Relaxed structures from a DFT study of one Sc atom on free-standing pristine hexagonal bilayer SiO2

They can include metastable forms and reference structures, such as a clean host or a free molecule. Learned potentials proposed many of the starting structures, and made any amorphous part.

A slab (O56ScSi28, net moment 1 μB), relaxed in r2SCAN+rVV10:
85
Lattice="13.1546 4.5569 0 -10.5236 9.1137 0 0 0 18" pbc="T T F"
O 3.948 2.28 6.637
O -0.007 4.568 6.644
O 2.636 9.103 6.644
O -1.32 11.392 6.637
O -1.315 2.286 6.661
O 1.32 2.296 6.664
O 6.576 2.278 6.663
O -5.263 4.557 6.681
O 5.267 4.556 6.665
O 10.523 4.556 6.656
O -6.582 6.835 6.65
O -3.954 6.835 6.675
O -1.321 6.844 6.671
O 1.314 6.836 6.669
O 3.949 6.827 6.671
O 6.582 6.837 6.675
O 9.211 6.837 6.65
O -7.894 9.115 6.657
O -2.638 9.115 6.665
O 1.308 11.375 6.664
O 3.943 11.386 6.66
Si 2.634 1.523 7.181
Si 5.258 3.035 7.194
Si -0.001 3.051 7.186
Si -5.272 6.079 7.206
Si -0.005 6.081 7.2
Si 5.267 6.072 7.207
Si 10.526 6.076 7.183
Si -7.898 7.595 7.183
Si -2.639 7.599 7.207
Si 2.634 7.59 7.2
Si 7.9 7.592 7.206
Si -2.63 10.636 7.193
Si 2.629 10.62 7.185
Si -0.006 12.148 7.181
O 2.678 1.537 8.798
O 5.246 3.028 8.809
O -0.005 3.102 8.803
O -5.293 6.088 8.822
O -0.008 6.077 8.815
O 5.275 6.069 8.82
O 10.495 6.092 8.804
O -7.869 7.578 8.804
O -2.647 7.603 8.819
O 2.636 7.594 8.815
O 7.921 7.584 8.822
O -2.617 10.643 8.808
O 2.635 10.569 8.802
O -0.05 12.135 8.798
Si 2.634 1.541 10.393
Si 5.26 3.023 10.418
Si 0.02 3.072 10.398
Si -5.281 6.083 10.43
Si -0.017 6.093 10.424
Si 5.274 6.06 10.429
Si 10.541 6.076 10.397
Si -7.913 7.595 10.397
Si -2.646 7.611 10.428
Si 2.644 7.579 10.424
Si 7.909 7.588 10.43
Si -2.631 10.648 10.417
Si 2.608 10.599 10.398
Si -0.005 12.13 10.393
O -1.219 2.161 10.977
O 3.97 2.214 10.971
O 1.347 2.339 10.983
O 5.245 4.539 10.965
O 10.698 4.545 10.975
O -5.259 4.558 10.965
O -0.056 4.568 10.975
O -6.621 6.834 10.978
O -1.333 6.845 10.968
O 1.312 6.839 10.96
O 3.956 6.818 10.968
O 6.604 6.807 10.968
O 9.246 6.83 10.978
O -3.98 6.873 10.967
O -8.064 9.125 10.975
O -2.607 9.133 10.964
O 2.692 9.103 10.975
O 1.278 11.327 10.982
O -3.95 11.388 10.961
O -1.346 11.464 10.971
O 3.844 11.515 10.977
Sc 13.152 4.555 11.363

A slab (O56ScSi28, net moment 1 μB), relaxed in r2SCAN+rVV10:
85
Lattice="13.1546 4.5569 0 -10.5236 9.1137 0 0 0 18" pbc="T T F"
O -1.339 2.271 5.787
O 1.292 2.276 5.761
O 3.924 2.272 5.79
O 6.554 2.274 5.784
O -0.029 4.551 5.789
O 5.237 4.553 5.79
O 10.497 4.551 5.781
O -6.602 6.833 5.781
O -3.971 6.83 5.786
O -1.34 6.831 5.785
O 1.293 6.827 5.79
O 3.924 6.831 5.787
O 6.555 6.83 5.787
O 9.185 6.834 5.781
O -7.919 9.11 5.788
O -2.657 9.108 5.786
O 2.605 9.107 5.786
O 7.866 9.111 5.786
O -1.34 11.385 5.785
O 1.291 11.387 5.784
O 3.92 11.386 5.782
Si 2.602 1.517 6.311
Si -0.02 3.03 6.31
Si 5.241 3.034 6.324
Si -5.288 6.073 6.322
Si -0.026 6.072 6.323
Si 5.239 6.073 6.326
Si 10.496 6.069 6.319
Si -7.919 7.588 6.319
Si -2.656 7.589 6.323
Si 2.608 7.589 6.326
Si 7.869 7.592 6.323
Si -2.655 10.627 6.323
Si 2.605 10.626 6.322
Si -0.025 12.146 6.321
O 2.572 1.534 7.928
O 0.009 3.011 7.927
O 5.239 3.026 7.935
O -5.293 6.077 7.933
O -0.031 6.066 7.935
O 5.242 6.075 7.937
O 10.497 6.069 7.93
O -7.92 7.591 7.93
O -2.655 7.588 7.934
O 2.609 7.59 7.936
O 7.876 7.593 7.934
O -2.656 10.627 7.934
O 2.607 10.628 7.933
O -0.025 12.149 7.932
Si 2.621 1.51 9.531
Si -0.036 3.038 9.53
Si 5.253 3.039 9.546
Si -5.292 6.078 9.546
Si -0.027 6.082 9.546
Si 5.244 6.076 9.55
Si 10.496 6.065 9.541
Si -7.925 7.587 9.541
Si -2.659 7.589 9.547
Si 2.611 7.59 9.549
Si 7.874 7.597 9.546
Si -2.652 10.624 9.546
Si 2.604 10.626 9.546
Si -0.026 12.145 9.545
O -1.286 2.186 10.064
O 3.96 2.217 10.079
O 6.59 2.326 10.084
O 1.368 2.406 10.12
O -0.093 4.552 10.08
O 5.189 4.554 10.08
O 10.42 4.55 10.079
O -3.943 6.777 10.08
O 1.32 6.78 10.079
O 6.595 6.775 10.081
O -6.571 6.903 10.079
O -1.314 6.883 10.084
O 3.961 6.891 10.083
O 9.232 6.905 10.078
O -8.015 9.115 10.065
O -2.719 9.107 10.081
O 2.54 9.109 10.081
O 7.796 9.116 10.079
O -1.304 11.324 10.079
O 3.953 11.327 10.08
O 1.325 11.448 10.078
Sc 1.905 3.362 12.239

A slab (O56ScSi28, net moment 1 μB), relaxed in r2SCAN+rVV10:
85
Lattice="13.1546 4.5569 0 -10.5236 9.1137 0 0 0 18" pbc="T T F"
O 1.332 2.302 6.804
O -1.355 2.351 6.802
O -5.228 4.559 6.836
O 10.536 4.558 6.803
O -1.329 6.812 6.844
O 3.933 6.809 6.845
O -3.957 6.863 6.85
O 1.302 6.858 6.833
O 6.56 6.86 6.843
O -7.823 9.113 6.82
O -2.595 9.115 6.843
O 1.28 11.32 6.802
O -3.959 11.371 6.835
O 3.966 11.365 6.806
O 3.934 2.298 6.88
O 0.027 4.555 6.905
O 5.29 4.556 6.85
O -6.587 6.816 6.879
O 9.187 6.801 6.911
O 2.659 9.113 6.902
O -1.331 11.427 6.913
Si 2.618 1.51 7.38
Si 0.006 3.017 7.376
Si 5.266 3.038 7.389
Si -5.255 6.076 7.389
Si 0.001 6.088 7.391
Si 5.26 6.074 7.386
Si 10.541 6.074 7.367
Si -7.903 7.602 7.38
Si -2.628 7.597 7.386
Si 2.629 7.582 7.391
Si 7.876 7.606 7.391
Si -2.645 10.627 7.391
Si 2.639 10.65 7.377
Si 0.023 12.155 7.368
O 2.575 1.501 8.999
O -0.016 2.912 9
O 5.296 3.045 8.999
Sc 12.804 4.574 9
O 10.658 5.99 9
O -5.234 6.053 8.999
O 0.004 6.125 9
O 5.265 6.08 9
O 2.624 7.546 9
O -7.943 7.611 8.999
O -2.624 7.603 9
O 7.853 7.623 8.999
O -2.672 10.611 8.999
O 2.616 10.747 9
O 0.14 12.242 9
Si 2.618 1.51 10.619
Si 0.006 3.017 10.624
Si 5.265 3.038 10.609
Si -5.256 6.076 10.61
Si 0.001 6.087 10.608
Si 5.26 6.074 10.612
Si 10.541 6.074 10.633
Si -7.904 7.603 10.619
Si -2.628 7.596 10.613
Si 2.629 7.582 10.609
Si 7.876 7.606 10.607
Si -2.646 10.627 10.607
Si 2.639 10.651 10.624
Si 0.022 12.155 10.632
O 3.934 2.297 11.118
O 0.025 4.555 11.094
O 5.289 4.556 11.149
O -6.587 6.816 11.119
O 9.188 6.804 11.088
O -3.956 6.861 11.149
O 2.659 9.113 11.098
O -1.33 11.424 11.086
O -1.353 2.349 11.198
O 1.333 2.303 11.196
O -5.23 4.559 11.163
O 10.532 4.557 11.196
O -1.329 6.812 11.155
O 3.934 6.81 11.154
O 1.302 6.857 11.167
O 6.561 6.859 11.156
O -7.821 9.113 11.18
O -2.597 9.114 11.156
O 1.281 11.321 11.198
O -3.959 11.372 11.163
O 3.966 11.365 11.194
